Relaxed point defects in SiGeZn2Li2Ag2O8 (P21)

Each is one defect in a periodic cell, named by the atoms that it adds and removes. Nearby atoms may have rearranged, and its site needn't be the most stable one. Unless it was free, the lattice is the bulk crystal's, which may come from another functional.

Si in place of one O atom (Ag16Ge8Li16O63Si9Zn16, charge +1, atomic moments summing to 0.7 μB), loosely relaxed in r2SCAN:
128
Lattice="6.8159 0 10.4476 6.8824 0 -10.4431 6.8492 10.6944 0.0023" pbc="T T T"
O 12.487 8.831 -9.884
O 8.795 1.828 -8.317
Ge 9.6 5.866 -8.217
Li 12.066 8.974 -7.961
Ag 6.739 0.939 -7.747
Li 8.166 3.457 -7.619
O 13.791 9.43 -6.968
Si 12.526 5.964 -6.921
O 11.795 7.396 -6.933
Ag 10.377 4.634 -6.049
O 10.258 1.282 -5.868
O 8.246 3.666 -5.687
O 13.381 5.776 -5.464
Li 8.478 7.082 -5.392
Si 13.789 9.768 -5.359
O 6.983 0.7 -5.185
Ag 10.136 10.017 -5.159
Zn 11.392 7.8 -5.119
Li 5.238 1.762 -5.026
Zn 8.588 1.818 -5.024
Si 6.879 4.327 -5.048
O 15.042 8.953 -4.689
O 10.169 6.502 -4.553
O 12.425 9.258 -4.592
O 6.834 4.015 -3.437
O 13.658 4.128 -3.381
O 4.798 1.79 -3.117
O 8.859 1.786 -3.087
O 11.696 1.739 -3.048
Ge 10.269 6.277 -2.786
Ag 13.728 6.402 -2.763
Ag 6.842 6.301 -2.703
Zn 8.519 8.951 -2.735
Zn 15.401 9.003 -2.747
Li 12.051 9.076 -2.682
O 17.136 9.919 -2.645
O 10.215 9.979 -2.632
Ag 6.825 1.015 -2.469
Zn 5.162 3.634 -2.495
Li 8.534 3.59 -2.489
Zn 11.993 3.588 -2.458
O 10.289 4.547 -2.515
Ge 10.255 0.979 -2.366
Ge 3.366 1.053 -2.389
O 11.681 7.188 -2.195
O 8.877 7.121 -2.105
O 15.73 7.152 -2.126
O 13.761 9.4 -1.772
O 10.203 1.206 -0.602
O 3.331 1.296 -0.628
O 8.099 3.486 -0.625
O 5.453 3.527 -0.544
O 12.308 3.549 -0.516
O 14.928 3.553 -0.454
Li 8.68 7.115 -0.259
Zn 12.061 7.079 -0.232
Li 15.378 7.09 -0.225
O 6.818 5.821 -0.147
O 13.647 5.913 -0.125
Zn 5.159 6.984 -0.069
Ag 17.224 9.532 -0.062
Si 6.885 9.589 -0.131
Si 13.748 9.651 -0.149
Ag 10.345 9.639 -0.044
O 13.69 0.52 0.121
O 6.826 0.573 0.11
Si 6.811 4.179 0.096
Ag 10.158 4.232 0.096
Ag 3.371 4.251 0.073
Zn 1.579 1.703 0.169
Li 5.113 1.714 0.185
Zn 8.463 1.701 0.168
Li 11.964 1.706 0.166
Si 13.596 4.294 0.154
O 8.212 8.881 0.534
O 12.444 8.886 0.485
O 15.066 8.94 0.514
O 10.354 6.633 0.643
O 17.117 6.61 0.733
O 6.915 3.818 1.68
O 13.528 4.073 1.783
Ag 7.316 6.453 1.97
O 8.786 1.801 2.115
O 4.735 1.923 2.082
O 11.622 1.854 2.053
Ge 10.379 6.404 2.411
Li 12.095 8.988 2.434
Zn 15.459 9 2.449
Ag 13.809 6.319 2.453
Zn 8.562 9.076 2.491
O 10.29 10.015 2.535
Ag 6.73 0.969 2.719
O 10.247 4.653 2.677
O 17.147 9.995 2.695
Ge 3.363 1.076 2.814
Ge 10.233 1.068 2.799
Zn 5.348 3.605 2.819
Li 8.516 3.612 2.803
Zn 11.922 3.645 2.793
O 11.818 7.157 3.101
O 9.001 7.246 3.151
O 15.766 7.241 3.196
O 13.777 9.425 3.429
O 10.244 1.481 4.544
O 12.423 3.577 4.694
O 5.541 3.284 4.821
O 8.129 3.619 4.787
Li 8.666 7.196 5.034
Zn 12.068 7.077 5.069
Si 13.744 9.649 5.055
O 13.676 5.948 5.175
Ag 10.317 9.637 5.161
O 6.887 0.569 5.335
Ag 10.286 4.24 5.347
Zn 8.459 1.749 5.377
Si 6.747 4.168 5.439
Li 5.11 1.577 5.486
O 12.427 8.921 5.704
O 15.036 8.906 5.753
O 10.341 6.644 5.894
O 8.787 1.866 7.33
Ge 10.292 6.375 7.657
Li 12.032 8.949 7.672
O 10.253 4.614 7.902
Ag 6.835 0.945 8.003
Li 8.456 3.656 8.049
O 11.677 7.168 8.418
O 13.699 9.341 8.693

Si in place of one O atom (Ag16Ge8Li16O63Si9Zn16, charge -1, atomic moments summing to 0.6 μB), loosely relaxed in r2SCAN:
128
Lattice="6.8159 0 10.4476 6.8824 0 -10.4431 6.8492 10.6944 0.0023" pbc="T T T"
O 12.589 8.98 -9.952
O 8.771 1.56 -8.271
Si 10.013 4.465 -8.201
Ge 10.4 6.707 -8.064
Li 12.124 9.106 -8.078
Ag 6.63 0.801 -7.837
Li 7.988 3.132 -7.523
O 11.835 7.449 -7.288
O 13.852 9.412 -7.001
O 10.237 1.202 -5.811
Ag 10.214 4.507 -5.701
O 8.076 3.461 -5.628
Li 8.618 7.146 -5.391
Zn 12.116 7.072 -5.391
Ag 10.389 9.539 -5.443
Si 13.791 9.643 -5.375
O 13.7 5.889 -5.301
O 6.89 0.564 -5.109
Li 5.155 1.705 -5.042
Zn 8.53 1.66 -4.989
Si 6.814 4.283 -5.006
O 12.479 8.913 -4.726
O 15.083 8.894 -4.702
O 10.368 6.616 -4.593
O 6.783 4.084 -3.381
O 13.665 4.087 -3.363
O 4.775 1.872 -3.152
O 11.634 1.819 -3.079
O 8.802 1.822 -3.049
Ge 10.333 6.354 -2.832
Zn 8.607 9.017 -2.801
Li 12.054 8.98 -2.815
Zn 15.403 9.021 -2.759
Ag 6.932 6.386 -2.743
Ag 13.787 6.37 -2.707
O 10.306 10.002 -2.691
O 17.132 9.972 -2.675
O 10.253 4.603 -2.609
Ag 6.75 1.046 -2.47
Zn 11.97 3.662 -2.475
Ge 10.227 1.026 -2.372
Ge 3.384 1.059 -2.422
Zn 5.162 3.648 -2.405
Li 8.497 3.647 -2.426
O 8.934 7.182 -2.13
O 11.743 7.159 -2.12
O 15.784 7.2 -2.101
O 13.729 9.421 -1.832
O 3.378 1.332 -0.663
O 10.189 1.261 -0.607
O 14.81 3.502 -0.547
O 5.503 3.579 -0.485
O 8.093 3.583 -0.48
O 12.225 3.615 -0.515
Li 8.592 7.098 -0.201
Zn 12.068 7.064 -0.154
Li 15.417 7.154 -0.159
Si 6.977 9.707 -0.2
Si 13.692 9.693 -0.21
Ag 3.304 4.515 -0.103
O 13.65 5.91 -0.053
Zn 5.278 7.13 -0.134
Ag 17.22 9.606 -0.107
Ag 10.367 9.682 -0.082
O 6.805 0.622 0.036
O 13.756 0.634 0.042
O 6.844 5.937 -0.046
Ag 10.152 4.296 0.09
Si 13.564 4.286 0.148
Zn 8.436 1.738 0.154
Zn 1.684 1.8 0.218
Li 5.094 1.771 0.234
Li 11.952 1.762 0.176
Si 6.79 4.309 0.206
O 12.405 8.93 0.449
O 8.289 8.981 0.467
O 14.988 8.996 0.474
O 10.322 6.659 0.653
O 17.219 7.279 0.663
O 6.804 4.034 1.829
O 13.495 3.972 1.773
O 8.781 1.891 2.103
O 11.601 1.874 2.099
O 4.812 1.663 2.154
Ge 10.338 6.382 2.415
Li 12.094 8.888 2.418
Zn 8.573 8.953 2.423
Zn 15.307 9.143 2.384
Ag 6.829 6.347 2.514
O 17.086 10.041 2.515
Ag 14.329 5.913 2.631
O 10.316 9.846 2.65
O 10.192 4.627 2.667
Ag 6.846 0.998 2.764
Ge 10.188 1.082 2.81
Li 8.461 3.672 2.836
Zn 11.876 3.689 2.811
Ge 3.387 0.914 2.874
Zn 5.191 3.522 2.879
O 11.851 7.033 3.054
O 8.916 7.151 3.132
O 15.807 7.488 3.216
O 13.679 9.435 3.443
O 10.185 1.313 4.575
O 12.31 3.599 4.747
O 5.566 3.439 4.824
O 8.146 3.573 4.804
Li 8.557 7.037 5.037
Zn 12.112 7.035 4.994
O 13.738 5.896 5.146
Ag 10.35 9.487 5.142
Si 13.728 9.647 5.069
O 6.82 0.566 5.359
Zn 8.435 1.693 5.388
Ag 10.209 4.237 5.379
Si 6.812 4.273 5.448
Li 5.095 1.68 5.468
O 12.464 8.85 5.738
O 15.068 8.963 5.713
O 10.372 6.606 5.874
O 8.785 1.853 7.325
Ge 10.332 6.428 7.646
Li 12.078 9.006 7.662
Ag 6.767 1.077 8.016
Li 8.419 3.627 8.037
O 10.263 4.674 7.994
O 11.751 7.214 8.345
O 13.79 9.432 8.627

Si in place of one Li atom (Ag16Ge8Li15O64Si9Zn16, charge +3), loosely relaxed in r2SCAN:
128
Lattice="6.8159 0 10.4476 6.8824 0 -10.4431 6.8492 10.6944 0.0023" pbc="T T T"
O 12.456 8.909 -9.973
O 8.841 1.863 -8.37
Ge 10.313 6.457 -8.035
Li 12.094 8.987 -8.025
O 10.32 4.668 -7.886
Ag 6.789 0.996 -7.707
Li 8.527 3.674 -7.65
O 11.766 7.171 -7.33
O 13.796 9.401 -7.043
O 10.327 1.349 -5.973
O 8.164 3.594 -5.714
Li 8.579 7.081 -5.415
Zn 12.106 7.081 -5.373
Si 13.792 9.66 -5.421
O 13.712 5.919 -5.301
Ag 10.362 9.524 -5.336
O 6.943 0.598 -5.187
Li 5.214 1.699 -5.063
Zn 8.561 1.748 -5.11
Ag 10.26 4.248 -5.08
Si 6.852 4.317 -5.056
O 12.475 8.946 -4.75
O 15.084 8.928 -4.728
O 10.36 6.629 -4.579
O 6.812 4.051 -3.421
O 13.67 4.059 -3.389
O 8.903 1.899 -3.166
O 4.89 1.809 -3.092
O 11.7 1.829 -3.143
Ag 6.879 6.404 -2.776
Ge 10.33 6.379 -2.814
Ag 13.757 6.386 -2.767
Zn 8.537 8.97 -2.805
Li 12.067 8.964 -2.826
Zn 15.357 9.044 -2.767
Zn 5.063 3.718 -2.74
O 17.1 9.98 -2.703
Ag 6.967 0.986 -2.62
Ge 10.28 1.038 -2.459
O 10.298 4.625 -2.519
O 10.283 9.958 -2.524
Ge 3.483 1.009 -2.423
Zn 12.021 3.643 -2.428
Li 8.504 3.66 -2.437
O 8.902 7.157 -2.109
O 11.74 7.186 -2.106
O 15.737 7.226 -2.086
O 13.678 9.506 -1.795
O 10.323 1.26 -0.689
O 3.628 1.356 -0.571
O 8.076 3.521 -0.49
O 14.965 3.545 -0.487
O 12.354 3.562 -0.48
O 5.49 3.218 -0.302
Li 8.519 6.991 -0.21
Zn 12.068 6.986 -0.167
Zn 5.173 7.085 -0.169
Li 15.344 7.142 -0.191
Ag 10.255 9.324 -0.168
Si 6.893 9.612 -0.19
Si 13.552 9.723 -0.184
O 6.63 5.748 -0.099
O 13.713 5.915 -0.083
Ag 17.17 9.576 -0.102
O 6.249 0.665 0.026
Ag 3.266 4.503 0.042
O 13.75 0.539 0.096
Ag 10.265 4.347 0.055
Si 5.033 1.724 0.22
Li 12.038 1.694 0.197
Zn 1.545 1.756 0.174
Si 13.659 4.295 0.182
Zn 8.892 1.97 0.289
Si 6.79 4.181 0.251
O 8.167 8.833 0.484
O 12.379 8.84 0.493
O 14.954 9.324 0.516
O 10.311 6.631 0.656
O 17.107 6.778 0.658
O 4.714 1.822 1.84
O 13.658 4.043 1.806
O 6.813 3.935 1.866
O 11.603 1.823 2.105
O 8.795 1.79 2.171
Ge 10.315 6.365 2.424
Zn 8.531 8.939 2.42
Li 12.055 8.948 2.442
Zn 15.353 9.069 2.435
Ag 6.886 6.341 2.49
Ag 13.734 6.34 2.498
O 10.257 9.959 2.464
O 10.282 4.598 2.643
O 17.116 9.954 2.609
Ge 3.314 0.989 2.756
Zn 12.012 3.637 2.779
Ge 10.242 1.006 2.882
Li 8.532 3.634 2.885
Zn 5.145 3.824 2.862
Ag 6.772 1.171 2.954
O 8.886 7.135 3.124
O 11.719 7.168 3.135
O 15.71 7.234 3.113
O 13.713 9.494 3.409
O 10.223 1.295 4.638
O 5.516 3.561 4.735
O 12.356 3.575 4.737
O 8.133 3.561 4.806
Li 8.55 7.064 5.044
Si 13.732 9.683 5.042
Zn 12.062 7.083 5.082
Ag 10.309 9.588 5.133
O 13.685 5.939 5.157
O 6.874 0.617 5.324
Ag 10.248 4.289 5.26
Li 5.155 1.729 5.425
Si 6.813 4.305 5.434
Zn 8.505 1.732 5.481
O 12.424 8.944 5.693
O 15.045 8.955 5.702
O 10.322 6.587 5.893
O 8.86 1.838 7.468
Li 12.029 9.02 7.636
Ge 10.276 6.438 7.664
Ag 6.776 0.987 7.972
Li 8.453 3.665 8.043
O 10.273 4.679 8.046
O 11.702 7.231 8.335
O 13.726 9.401 8.63

Si in place of one Ag atom (Ag15Ge8Li16O64Si9Zn16, charge +3), loosely relaxed in r2SCAN:
128
Lattice="6.8159 0 10.4476 6.8824 0 -10.4431 6.8492 10.6944 0.0023" pbc="T T T"
O 12.474 8.996 -9.965
O 10.386 4.5 -8.57
O 8.841 1.759 -8.24
Ge 10.35 6.288 -8.232
Li 12.085 8.984 -8.027
Ag 6.767 0.963 -7.662
Li 8.498 3.533 -7.608
O 11.746 7.031 -7.504
O 13.776 9.347 -7.04
O 10.215 1.236 -5.787
O 8.122 3.57 -5.651
Li 8.611 7.025 -5.473
Zn 12.04 7.032 -5.455
O 13.683 5.939 -5.382
Si 13.752 9.605 -5.417
Ag 10.35 9.619 -5.324
O 6.842 0.533 -5.14
Ag 10.2 4.15 -5.059
Li 5.143 1.715 -5.033
Zn 8.445 1.68 -5.043
Si 6.793 4.327 -5.045
O 12.434 8.852 -4.79
O 15.072 8.906 -4.731
O 10.362 6.504 -4.577
O 13.675 4.128 -3.459
O 6.695 4.145 -3.405
O 4.764 1.928 -3.086
O 8.776 1.928 -3.116
O 11.661 1.925 -3.114
Ag 6.93 6.493 -2.864
Ag 13.773 6.451 -2.859
Ge 10.357 6.36 -2.79
Zn 8.579 8.993 -2.802
Li 12.067 8.998 -2.822
Zn 15.402 9.15 -2.793
O 10.275 10.019 -2.664
Ag 6.775 1.041 -2.469
O 17.102 10.123 -2.535
Ge 3.359 1.075 -2.41
Ge 10.218 1.207 -2.39
Zn 5.107 3.702 -2.431
Li 8.369 3.687 -2.386
Zn 12.097 3.708 -2.374
O 10.34 4.624 -2.357
O 8.935 7.172 -2.119
O 11.769 7.194 -2.125
O 15.735 7.302 -2.137
O 13.738 9.442 -1.812
O 3.388 1.357 -0.648
O 10.209 1.625 -0.644
O 7.605 3.446 -0.607
O 13.016 3.441 -0.638
Li 15.31 7.231 -0.288
Zn 5.36 7.254 -0.289
O 4.973 3.904 -0.196
Li 8.598 7.04 -0.215
Zn 12.116 7.043 -0.186
Si 6.944 9.675 -0.178
Si 13.733 9.668 -0.181
O 15.604 3.977 -0.125
O 6.754 5.94 -0.072
O 13.815 5.989 -0.058
Ag 10.351 9.523 -0.131
Ag 17.191 9.834 -0.068
Si 3.446 4.64 -0.035
O 6.797 0.588 0.095
O 13.79 0.597 0.099
Zn 8.385 1.769 0.147
Ag 10.221 4.113 0.077
Li 12.152 1.796 0.173
Zn 1.754 1.538 0.298
Li 5.082 1.557 0.297
Si 6.591 4.357 0.251
Si 13.966 4.402 0.251
O 17.208 6.319 0.325
O 8.221 8.898 0.489
O 12.455 8.886 0.482
O 15.082 8.984 0.465
O 10.374 6.557 0.6
O 6.719 4.056 1.838
O 13.77 4.062 1.831
O 8.798 1.844 2.072
O 11.645 1.83 2.062
O 4.781 1.72 2.178
Ge 10.331 6.321 2.366
Zn 8.547 8.931 2.445
Li 12.046 8.94 2.428
Zn 15.394 8.998 2.417
O 10.307 4.546 2.538
Ag 6.988 6.354 2.485
Ag 13.641 6.389 2.5
O 17.108 9.975 2.526
O 10.259 9.894 2.593
Zn 12.069 3.632 2.743
Ag 6.84 0.939 2.754
Ge 10.219 1.051 2.776
Zn 5.131 3.514 2.815
Li 8.448 3.617 2.767
Ge 3.369 0.938 2.906
O 15.762 7.045 2.901
O 8.944 7.111 3.127
O 11.686 7.14 3.158
O 13.761 9.32 3.416
O 10.186 1.299 4.547
O 8.04 3.543 4.698
O 5.413 3.617 4.727
O 12.326 3.585 4.705
Li 8.553 7.018 5.04
Si 13.742 9.599 5.038
O 13.683 5.94 5.117
Zn 12.017 7.033 5.1
Ag 10.165 4.16 5.174
Ag 10.319 9.506 5.165
O 6.847 0.53 5.294
Li 5.12 1.692 5.442
Zn 8.438 1.701 5.373
Si 6.763 4.328 5.358
O 12.422 8.882 5.706
O 15.058 8.874 5.699
O 10.351 6.348 5.987
O 8.771 1.902 7.341
Li 12.034 9.14 7.631
Ge 10.293 6.493 7.745
Ag 6.739 0.99 7.934
Li 8.331 3.623 8.029
O 11.731 7.345 8.28
O 10.314 4.85 8.593
O 13.757 9.429 8.645

Si in place of one Zn atom (Ag16Ge8Li16O64Si9Zn15, charge +2), loosely relaxed in r2SCAN:
128
Lattice="6.8159 0 10.4476 6.8824 0 -10.4431 6.8492 10.6944 0.0023" pbc="T T T"
O 12.482 8.925 -9.961
O 8.784 1.842 -8.316
Ge 10.395 6.48 -8.112
Li 12.249 8.958 -8.049
O 10.216 4.767 -7.762
Ag 6.795 1.011 -7.667
Li 8.474 3.631 -7.639
O 11.748 7.263 -7.325
O 13.81 9.396 -7.003
O 10.219 1.292 -5.857
O 8.115 3.54 -5.713
Li 8.605 7.076 -5.359
Zn 12.107 7.063 -5.367
Si 13.802 9.646 -5.378
O 13.713 5.935 -5.315
O 6.873 0.57 -5.118
Ag 10.195 4.216 -5.081
Si 6.815 4.297 -5.073
Ag 10.486 9.666 -5.148
Li 5.16 1.716 -5.018
Zn 8.484 1.712 -5.037
O 12.524 8.884 -4.688
O 15.12 8.937 -4.716
O 10.358 6.646 -4.593
O 6.794 4.096 -3.442
O 13.647 4.059 -3.421
O 4.813 1.818 -3.1
O 8.792 1.817 -3.082
O 11.636 1.827 -3.102
Ge 10.344 6.387 -2.824
Ag 13.794 6.354 -2.757
Zn 8.584 9.012 -2.752
Zn 15.449 8.981 -2.787
Ag 6.96 6.337 -2.738
Li 12.131 8.966 -2.735
O 17.166 9.966 -2.684
O 10.283 4.63 -2.569
O 10.308 9.977 -2.616
Ag 6.784 0.94 -2.462
Zn 5.166 3.651 -2.451
Ge 3.394 1.047 -2.378
Ge 10.222 1.031 -2.403
Li 8.476 3.644 -2.421
Zn 12.001 3.659 -2.439
O 8.936 7.186 -2.115
O 11.772 7.166 -2.115
O 15.798 7.165 -2.101
O 13.896 9.349 -1.643
O 10.163 1.208 -0.625
O 3.355 1.314 -0.621
O 5.464 3.618 -0.495
O 8.073 3.573 -0.468
O 12.317 3.569 -0.489
O 14.943 3.577 -0.469
Li 15.397 6.926 -0.251
Ag 17.232 9.503 -0.277
Zn 12.057 7.04 -0.166
Zn 5.276 7.091 -0.233
Li 8.58 7.075 -0.193
Si 6.904 9.667 -0.192
O 6.852 5.946 -0.075
Ag 10.331 9.605 -0.103
Si 13.712 9.675 -0.061
O 13.683 5.917 -0.019
O 13.692 0.59 0.076
Ag 3.346 4.243 0.077
Ag 10.185 4.251 0.078
O 6.831 0.585 0.175
Zn 1.607 1.726 0.174
Zn 8.442 1.744 0.154
Li 11.948 1.689 0.195
Li 5.094 1.768 0.211
Si 6.773 4.327 0.188
Si 13.623 4.282 0.192
O 8.205 8.937 0.481
O 12.428 8.884 0.527
O 10.33 6.623 0.643
O 17.194 6.74 0.587
O 14.997 8.978 0.82
O 13.594 3.995 1.814
O 6.726 4.092 1.817
O 11.557 1.694 2.119
O 4.697 1.922 2.096
O 8.72 1.874 2.121
Ge 10.326 6.368 2.405
Zn 8.559 8.991 2.424
Li 11.926 8.973 2.392
Si 15.39 8.99 2.416
Ag 13.739 6.222 2.529
Ag 6.915 6.362 2.492
O 10.257 10.005 2.54
O 16.722 9.931 2.566
O 10.274 4.608 2.669
Ge 10.088 1.049 2.832
Ge 3.329 1.065 2.819
Ag 6.666 1.246 2.837
Zn 11.949 3.566 2.78
Zn 5.057 3.734 2.799
Li 8.446 3.702 2.797
O 15.769 7.468 2.922
O 8.921 7.177 3.113
O 11.748 7.19 3.084
O 14.092 9.413 3.317
O 10.163 1.215 4.587
O 5.45 3.605 4.729
O 8.073 3.573 4.733
O 12.313 3.566 4.725
Zn 12.078 7.042 5.03
Li 8.573 7.074 5.019
Si 13.864 9.67 4.995
O 13.714 5.917 5.055
Ag 10.35 9.593 5.097
O 6.893 0.587 5.164
Ag 10.184 4.265 5.31
Li 5.085 1.74 5.42
Zn 8.467 1.777 5.433
Si 6.77 4.315 5.397
O 12.517 8.926 5.503
O 15.128 8.954 5.715
O 10.349 6.659 5.848
O 8.785 1.826 7.359
Ge 10.328 6.386 7.608
Li 12.091 9.001 7.553
O 10.266 4.631 7.871
Ag 6.755 1.054 7.994
Li 8.461 3.651 8.03
O 11.748 7.208 8.278
O 13.73 9.418 8.626

Ge in place of one O atom (Ag16Ge9Li16O63Si8Zn16, charge +2), loosely relaxed in r2SCAN:
128
Lattice="6.8159 0 10.4476 6.8824 0 -10.4431 6.8492 10.6944 0.0023" pbc="T T T"
O 12.5 8.938 -9.987
O 8.765 1.765 -8.307
Ge 10.551 6.121 -8.19
Li 12.066 8.916 -8.061
Ag 6.722 0.824 -7.771
Li 8.05 3.326 -7.591
O 11.756 7.14 -7.323
O 13.775 9.308 -7.032
Li 9.768 8.407 -5.965
O 10.201 1.315 -5.834
O 7.852 3.289 -5.723
Ge 9.014 5.789 -5.711
Zn 12.19 7.012 -5.421
Si 13.788 9.572 -5.412
O 13.762 5.901 -5.31
O 6.783 0.488 -5.143
Zn 8.413 1.53 -5.028
Li 5.088 1.891 -5.03
Ag 10.2 3.751 -4.953
Si 6.696 4.198 -5.036
O 15.139 8.925 -4.767
Ag 10.85 10.256 -4.843
O 12.513 8.801 -4.711
O 10.272 6.912 -4.63
O 13.622 4.029 -3.443
O 6.693 4.085 -3.412
O 11.578 1.908 -3.178
O 8.771 1.83 -3.109
O 4.73 1.875 -3.103
Zn 8.564 9.042 -2.863
Ag 13.834 6.318 -2.755
Ag 6.938 6.366 -2.761
Ge 10.304 6.443 -2.849
Zn 15.441 9.024 -2.818
O 10.263 4.676 -2.712
Li 12.137 8.935 -2.747
O 17.163 10 -2.735
Ag 6.714 1.037 -2.481
O 10.297 10 -2.539
Ge 10.215 1.051 -2.433
Li 8.41 3.631 -2.433
Zn 11.996 3.691 -2.421
Ge 3.348 1.08 -2.326
Zn 5.069 3.681 -2.347
O 11.771 7.134 -2.173
O 15.793 7.211 -2.158
O 8.907 7.226 -2.133
O 13.78 9.427 -1.852
O 10.205 1.281 -0.667
O 3.357 1.366 -0.577
O 8.066 3.544 -0.523
O 12.355 3.583 -0.51
O 5.43 3.626 -0.421
O 15.009 3.622 -0.333
Li 15.461 7.073 -0.267
Zn 5.257 7.089 -0.197
Li 8.573 7.096 -0.204
Zn 12.059 7.057 -0.207
Si 6.919 9.676 -0.209
Si 13.747 9.658 -0.229
O 6.857 5.932 -0.086
O 13.689 5.939 -0.059
Ag 10.362 9.608 -0.057
Ag 17.229 9.593 -0.145
O 6.83 0.577 0.061
O 13.684 0.604 0.055
Ag 10.178 4.219 0.061
Zn 1.584 1.714 0.169
Li 5.141 1.73 0.209
Zn 8.462 1.709 0.15
Li 11.947 1.707 0.204
Si 6.798 4.311 0.179
Si 13.628 4.316 0.219
O 12.466 8.891 0.443
O 15.076 8.93 0.409
O 8.228 8.968 0.476
Ag 3.37 4.122 0.643
O 10.342 6.616 0.607
O 17.193 6.868 0.646
O 6.84 4.045 1.8
O 13.487 4.078 1.84
O 8.751 1.698 2.101
O 11.562 1.717 2.137
O 4.702 1.918 2.123
Ag 13.825 6.487 2.285
Zn 15.351 8.927 2.298
Ge 10.321 6.337 2.37
Li 12.052 8.948 2.399
Zn 8.564 8.983 2.42
Ag 6.934 6.362 2.463
O 10.181 4.582 2.589
O 10.284 9.981 2.613
Ag 6.673 0.965 2.697
Zn 5.159 3.732 2.735
Ge 3.336 1.045 2.844
Li 8.463 3.547 2.785
Zn 11.842 3.576 2.779
O 17.027 9.827 2.818
Ge 10.146 0.925 2.858
O 11.779 7.087 3.065
O 8.948 7.175 3.097
O 15.891 6.973 3.241
O 13.79 9.314 3.372
O 10.132 1.382 4.585
O 8.02 3.496 4.706
O 5.426 3.632 4.666
O 12.12 3.718 4.749
Li 8.633 7.067 5.009
Zn 12.13 7.064 4.994
Si 13.821 9.651 4.987
O 13.856 5.828 5.055
Ag 10.446 9.547 5.115
O 6.786 0.576 5.197
Ag 9.984 4.332 5.349
Li 5.148 1.647 5.378
Si 6.761 4.283 5.378
Zn 8.387 1.705 5.452
O 15.236 9.145 5.627
O 12.591 8.836 5.703
O 10.419 6.638 5.849
O 8.72 1.811 7.401
Ge 10.333 6.4 7.619
Li 12.088 8.988 7.616
O 10.21 4.659 7.919
Ag 6.645 1.03 7.963
Li 8.465 3.669 8.097
O 11.753 7.195 8.312
O 13.764 9.44 8.611

Ge in place of one O atom (Ag16Ge9Li16O63Si8Zn16, charge +4), loosely relaxed in r2SCAN:
128
Lattice="6.8159 0 10.4476 6.8824 0 -10.4431 6.8492 10.6944 0.0023" pbc="T T T"
O 12.477 8.901 -9.925
O 8.862 2.077 -8.27
O 10.117 4.549 -8.109
Ge 10.284 6.397 -8.092
Li 12.044 8.916 -7.987
Ag 6.782 0.837 -7.726
Ge 8.552 3.73 -7.433
O 11.735 7.016 -7.336
O 13.725 9.32 -7.003
O 10.194 1.448 -5.833
O 12.123 3.728 -5.566
Zn 12.002 7.007 -5.371
Li 8.591 7.187 -5.399
Si 13.704 9.564 -5.38
O 13.657 5.952 -5.227
Ag 10.352 9.682 -5.233
O 6.834 0.512 -5.148
Ag 9.601 4.155 -5.074
Li 5.194 1.703 -4.959
Zn 8.557 1.253 -4.865
Si 6.724 4.475 -4.892
O 12.4 8.851 -4.712
O 15.047 8.918 -4.701
O 10.26 6.499 -4.621
O 6.855 4.089 -3.347
O 13.562 4.057 -3.333
O 4.833 1.84 -3.037
O 8.808 1.803 -3.047
O 11.642 1.825 -2.992
Ge 10.291 6.309 -2.846
O 10.197 4.53 -2.672
Ag 13.797 6.395 -2.748
Ag 6.936 6.492 -2.655
Li 12.052 8.925 -2.75
Zn 8.572 9.02 -2.746
Zn 15.397 8.982 -2.745
O 17.098 9.972 -2.631
O 10.287 10.007 -2.509
Ag 6.779 0.937 -2.398
Ge 10.235 1.019 -2.302
Ge 3.401 1.076 -2.328
Zn 5.175 3.626 -2.317
Li 8.468 3.586 -2.297
Zn 11.949 3.65 -2.307
O 11.729 7.058 -2.132
O 15.801 7.138 -2.126
O 8.947 7.176 -2.092
O 13.757 9.346 -1.754
O 10.193 1.305 -0.552
O 3.357 1.443 -0.554
O 14.97 3.567 -0.461
O 7.997 3.515 -0.411
O 5.35 3.588 -0.356
O 12.34 3.62 -0.313
Li 8.574 7.025 -0.163
Zn 12.031 7.047 -0.184
Zn 5.263 7.101 -0.19
Li 15.359 7.204 -0.214
Ag 10.326 9.52 -0.094
Si 6.898 9.638 -0.131
Si 13.746 9.612 -0.13
Zn 1.507 1.671 0.014
O 6.799 5.898 -0.045
O 13.718 5.943 0.039
Ag 17.188 9.616 -0.006
O 6.872 0.536 0.133
Ag 10.108 4.21 0.14
O 13.689 0.56 0.225
Li 5.29 1.522 0.167
Si 13.7 4.328 0.228
Zn 8.46 1.701 0.273
Li 11.944 1.717 0.269
Si 6.717 4.29 0.257
O 8.216 8.909 0.511
O 12.422 8.883 0.506
O 17.174 6.789 0.633
O 15.052 8.92 0.56
Li 3.776 2.991 0.726
O 10.341 6.526 0.675
O 13.85 4.044 1.922
O 6.731 4.058 1.883
O 4.699 1.935 2.077
O 8.799 1.862 2.199
O 11.654 1.857 2.171
Ag 13.693 6.619 2.374
Li 12.043 9.055 2.429
Ag 6.942 6.365 2.51
Ge 10.328 6.387 2.45
Zn 8.498 8.962 2.451
Zn 15.406 9.059 2.502
O 10.17 10.055 2.596
O 17.122 10.009 2.672
Ag 6.742 1.086 2.823
Zn 11.988 3.642 2.833
O 10.338 4.648 2.848
Ge 3.37 1.082 2.875
Ge 10.226 1.08 2.894
Li 8.431 3.653 2.885
Zn 5.227 3.647 2.984
O 8.911 7.18 3.14
O 15.72 7.158 3.129
O 11.72 7.266 3.102
O 13.745 9.463 3.446
O 10.224 1.419 4.648
O 12.674 3.469 4.684
O 7.905 3.555 4.778
Li 8.502 7.041 5.035
Zn 12.047 7.209 5.024
Si 13.725 9.732 5.071
O 13.673 6.012 5.169
Ag 10.275 9.559 5.174
O 6.808 0.662 5.31
Ag 10.124 4.241 5.281
Zn 8.45 1.766 5.433
Li 5.096 1.804 5.548
Si 6.655 4.34 5.491
O 12.411 9.002 5.726
O 10.332 6.663 5.777
O 15.034 9.015 5.755
O 8.795 1.838 7.395
Ge 10.333 6.423 7.527
O 10.322 4.628 7.701
Li 12.035 9.04 7.677
Ag 6.776 0.988 7.942
Li 8.38 3.622 7.942
O 11.722 7.197 8.298
O 13.736 9.455 8.686
Ag 9.849 4.961 9.971
